Relaxed surfaces of Pt2GeSi (P21/c)

Miller indices refer to the conventional cell with roughly a = 7.3 Å, b = 5.7 Å, c = 7.1 Å, beta = 121.2°. A slab's termination, or an adsorbate's site, needn't be the most stable one. Unless it was free, the lattice is the bulk crystal's, which may come from another functional.

A (100) slab (8 Ge, 16 Pt and 8 Si atoms), relaxed in RPBE:
32
Lattice="5.7698 0 0 0 7.1578 0 0 0 25.933" pbc="T T F"
Ge 4.701 0.985 7.116
Ge 3.954 4.564 7.116
Pt 0.013 3.117 8.292
Pt 2.872 6.696 8.292
Pt 2.935 2.441 8.503
Pt 5.719 6.02 8.503
Si 1.041 0.994 9.012
Si 1.844 4.572 9.012
Si 4.665 2.658 10.346
Si 3.99 6.237 10.346
Pt 0.049 0.577 11.232
Pt 2.957 1.153 11.243
Pt 2.836 4.156 11.232
Pt 5.697 4.732 11.243
Ge 1.085 2.636 12.361
Ge 1.8 6.215 12.361
Ge 3.97 0.943 13.572
Ge 4.685 4.522 13.572
Pt 0.072 2.426 14.69
Pt 2.934 3.002 14.701
Pt 2.813 6.004 14.69
Pt 5.721 6.581 14.701
Si 1.78 0.921 15.587
Si 1.105 4.5 15.587
Si 3.926 2.585 16.921
Si 4.729 6.164 16.921
Pt 0.05 1.138 17.43
Pt 2.834 4.717 17.43
Pt 2.898 0.462 17.641
Pt 5.756 4.041 17.641
Ge 1.816 2.594 18.817
Ge 1.069 6.173 18.817

A (100) slab with H added as an adsorbate (16 Ge, 1 H, 32 Pt and 16 Si atoms), relaxed in RPBE with the first 32 atoms held:
65
Lattice="5.7698 7.1578 0 -5.7698 7.1578 0 0 0 25.933" pbc="T T F"
Ge -1.816 4.564 5.866
Ge -1.069 8.142 5.866
Ge 4.701 8.143 5.866
Ge -1.816 11.721 5.866
Pt 0.013 3.117 7.042
Pt -2.898 6.696 7.042
Pt 2.872 6.696 7.042
Pt 0.013 10.275 7.042
Pt -0.05 6.02 7.253
Pt -2.834 9.599 7.253
Pt 2.935 9.599 7.253
Pt -0.05 13.178 7.253
Si 1.844 4.572 7.762
Si -4.729 8.151 7.762
Si 1.041 8.151 7.762
Si 1.844 11.73 7.762
Si -1.105 2.658 9.096
Si -1.78 6.237 9.096
Si 3.99 6.237 9.096
Si -1.105 9.816 9.096
Pt 0.049 0.577 9.982
Pt -2.934 4.156 9.982
Pt 2.836 4.156 9.982
Pt -0.072 4.732 9.993
Pt 0.049 7.735 9.982
Pt -2.813 8.311 9.993
Pt 2.957 8.311 9.993
Pt -0.072 11.89 9.993
Ge 1.085 2.636 11.111
Ge -3.97 6.215 11.111
Ge 1.8 6.215 11.111
Ge 1.085 9.794 11.111
Ge -1.085 4.528 12.316
Ge -1.791 8.088 12.321
Ge 3.98 8.092 12.307
Ge -1.093 11.676 12.314
Pt 0.062 2.422 13.44
Pt -2.965 6.004 13.442
Pt 2.828 6.007 13.447
Pt 0.055 9.578 13.447
Pt -2.839 10.154 13.44
Pt 2.914 10.169 13.387
Pt -0.044 13.729 13.446
Pt -0.049 6.561 13.503
Si 1.108 4.486 14.317
Si -3.998 8.08 14.335
Si 1.78 8.09 14.309
Si 1.099 11.651 14.34
Si -1.885 2.595 15.624
Si 4.689 6.158 15.643
Si -1.094 6.169 15.682
Si -1.882 9.746 15.674
Pt 0.011 1.137 16.166
Pt -2.966 4.717 16.201
Pt 2.803 4.707 16.212
Pt 0.027 8.307 16.188
Pt -0.042 4.029 16.373
Pt -2.905 7.625 16.401
Pt 2.885 7.648 16.376
Pt -0.046 11.198 16.389
Ge 1.041 6.194 17.392
Ge 1.774 2.576 17.585
Ge -4.761 6.184 17.553
Ge 1.791 9.76 17.584
H 0.751 6.166 18.923

A (100) slab with H added as an adsorbate (16 Ge, 1 H, 32 Pt and 16 Si atoms), relaxed in RPBE with the first 32 atoms held:
65
Lattice="5.7698 7.1578 0 -5.7698 7.1578 0 0 0 25.933" pbc="T T F"
Ge -1.816 4.564 5.866
Ge -1.069 8.142 5.866
Ge 4.701 8.143 5.866
Ge -1.816 11.721 5.866
Pt 0.013 3.117 7.042
Pt -2.898 6.696 7.042
Pt 2.872 6.696 7.042
Pt 0.013 10.275 7.042
Pt -0.05 6.02 7.253
Pt -2.834 9.599 7.253
Pt 2.935 9.599 7.253
Pt -0.05 13.178 7.253
Si 1.844 4.572 7.762
Si -4.729 8.151 7.762
Si 1.041 8.151 7.762
Si 1.844 11.73 7.762
Si -1.105 2.658 9.096
Si -1.78 6.237 9.096
Si 3.99 6.237 9.096
Si -1.105 9.816 9.096
Pt 0.049 0.577 9.982
Pt -2.934 4.156 9.982
Pt 2.836 4.156 9.982
Pt -0.072 4.732 9.993
Pt 0.049 7.735 9.982
Pt -2.813 8.311 9.993
Pt 2.957 8.311 9.993
Pt -0.072 11.89 9.993
Ge 1.085 2.636 11.111
Ge -3.97 6.215 11.111
Ge 1.8 6.215 11.111
Ge 1.085 9.794 11.111
Ge -1.068 4.55 12.323
Ge -1.772 8.099 12.302
Ge 3.982 8.103 12.308
Ge -1.06 11.669 12.322
Pt -2.949 6.012 13.42
Pt 2.826 6.006 13.419
Pt -2.852 10.177 13.358
Pt 2.946 10.174 13.418
Pt -0.034 13.739 13.431
Pt 0.071 2.449 13.45
Pt -0.045 6.596 13.503
Pt 0.066 9.563 13.545
Si 1.119 4.517 14.344
Si -3.988 8.092 14.298
Si 1.84 8.084 14.323
Si 1.13 11.663 14.337
Si -1.838 2.613 15.648
Si -1.831 9.784 15.577
Si -1.028 6.178 15.687
Si 4.746 6.204 15.655
Pt 0.054 1.175 16.172
Pt -2.925 4.746 16.183
Pt 2.871 4.742 16.157
Pt -2.885 7.652 16.343
Pt -0.003 8.34 16.295
Pt 0.001 4.067 16.403
Pt 2.894 7.642 16.4
Pt 0.005 11.247 16.385
Ge 1.847 2.617 17.529
Ge 1.174 6.101 17.638
Ge -4.699 6.213 17.565
Ge 1.896 9.808 17.593
H -0.305 8.257 17.857

A (100) slab with CO added as an adsorbate (1 C, 16 Ge, 1 O, 32 Pt and 16 Si atoms), relaxed in RPBE with the first 32 atoms held:
66
Lattice="5.7698 7.1578 0 -5.7698 7.1578 0 0 0 25.933" pbc="T T F"
Ge -1.816 4.564 5.866
Ge -1.069 8.142 5.866
Ge 4.701 8.143 5.866
Ge -1.816 11.721 5.866
Pt 0.013 3.117 7.042
Pt -2.898 6.696 7.042
Pt 2.872 6.696 7.042
Pt 0.013 10.275 7.042
Pt -0.05 6.02 7.253
Pt -2.834 9.599 7.253
Pt 2.935 9.599 7.253
Pt -0.05 13.178 7.253
Si 1.844 4.572 7.762
Si -4.729 8.151 7.762
Si 1.041 8.151 7.762
Si 1.844 11.73 7.762
Si -1.105 2.658 9.096
Si -1.78 6.237 9.096
Si 3.99 6.237 9.096
Si -1.105 9.816 9.096
Pt 0.049 0.577 9.982
Pt -2.934 4.156 9.982
Pt 2.836 4.156 9.982
Pt -0.072 4.732 9.993
Pt 0.049 7.735 9.982
Pt -2.813 8.311 9.993
Pt 2.957 8.311 9.993
Pt -0.072 11.89 9.993
Ge 1.085 2.636 11.111
Ge -3.97 6.215 11.111
Ge 1.8 6.215 11.111
Ge 1.085 9.794 11.111
Ge -1.114 4.517 12.313
Ge -1.806 8.075 12.318
Ge 3.971 8.1 12.318
Ge -1.069 11.675 12.318
Pt 0.059 2.424 13.442
Pt 2.821 6.01 13.415
Pt -0.047 6.564 13.435
Pt -2.838 10.163 13.4
Pt 2.896 10.161 13.449
Pt -2.984 5.982 13.461
Pt 0.057 9.573 13.461
Pt -0.056 13.719 13.466
Si 1.112 4.498 14.317
Si -3.983 8.076 14.31
Si 1.8 8.073 14.316
Si 1.051 11.639 14.463
Si -1.79 2.584 15.602
Si -1.741 9.768 15.577
Si 4.802 6.141 15.697
Si -1.005 6.156 15.656
Pt 2.863 4.721 16.098
Pt 0.116 8.282 16.145
Pt 0.1 1.141 16.167
Pt -2.908 4.707 16.206
Pt -2.784 7.653 16.334
Pt 0.003 4.045 16.389
Pt 2.958 7.608 16.356
Pt 0.032 11.22 16.725
Ge 1.874 2.617 17.502
Ge 1.111 6.188 17.54
Ge 2.086 9.722 17.622
Ge -4.542 6.362 17.668
C -0.582 11.023 18.577
O -0.965 10.95 19.663

A (100) slab with CO added as an adsorbate (1 C, 16 Ge, 1 O, 32 Pt and 16 Si atoms), relaxed in RPBE with the first 32 atoms held:
66
Lattice="5.7698 7.1578 0 -5.7698 7.1578 0 0 0 25.933" pbc="T T F"
Ge -1.816 4.564 5.866
Ge -1.069 8.142 5.866
Ge 4.701 8.143 5.866
Ge -1.816 11.721 5.866
Pt 0.013 3.117 7.042
Pt -2.898 6.696 7.042
Pt 2.872 6.696 7.042
Pt 0.013 10.275 7.042
Pt -0.05 6.02 7.253
Pt -2.834 9.599 7.253
Pt 2.935 9.599 7.253
Pt -0.05 13.178 7.253
Si 1.844 4.572 7.762
Si -4.729 8.151 7.762
Si 1.041 8.151 7.762
Si 1.844 11.73 7.762
Si -1.105 2.658 9.096
Si -1.78 6.237 9.096
Si 3.99 6.237 9.096
Si -1.105 9.816 9.096
Pt 0.049 0.577 9.982
Pt -2.934 4.156 9.982
Pt 2.836 4.156 9.982
Pt -0.072 4.732 9.993
Pt 0.049 7.735 9.982
Pt -2.813 8.311 9.993
Pt 2.957 8.311 9.993
Pt -0.072 11.89 9.993
Ge 1.085 2.636 11.111
Ge -3.97 6.215 11.111
Ge 1.8 6.215 11.111
Ge 1.085 9.794 11.111
Ge -1.09 4.516 12.316
Ge -1.797 8.096 12.317
Ge 3.974 8.096 12.317
Ge -1.089 11.675 12.317
Pt 0.069 2.422 13.439
Pt -2.955 6.001 13.44
Pt 2.816 6.001 13.44
Pt -0.048 6.574 13.443
Pt 0.069 9.58 13.439
Pt -2.838 10.153 13.447
Pt 2.931 10.153 13.445
Pt -0.048 13.732 13.447
Si 1.104 4.496 14.33
Si -3.989 8.076 14.331
Si 1.78 8.075 14.331
Si 1.104 11.655 14.331
Si -1.844 2.573 15.661
Si -1.042 6.153 15.66
Si 4.728 6.153 15.663
Si -1.844 9.731 15.663
Pt 0.051 1.127 16.174
Pt -2.937 4.706 16.175
Pt 2.833 4.706 16.175
Pt 0.051 8.285 16.176
Pt -0.016 4.03 16.383
Pt -2.87 7.608 16.384
Pt 2.9 7.608 16.384
Pt -0.016 11.187 16.384
Ge 1.816 2.582 17.558
Ge -4.701 6.161 17.558
Ge 1.067 6.159 17.556
Ge 1.817 9.74 17.558
C 1.556 6.687 21.895
O 1.509 7.82 22.01
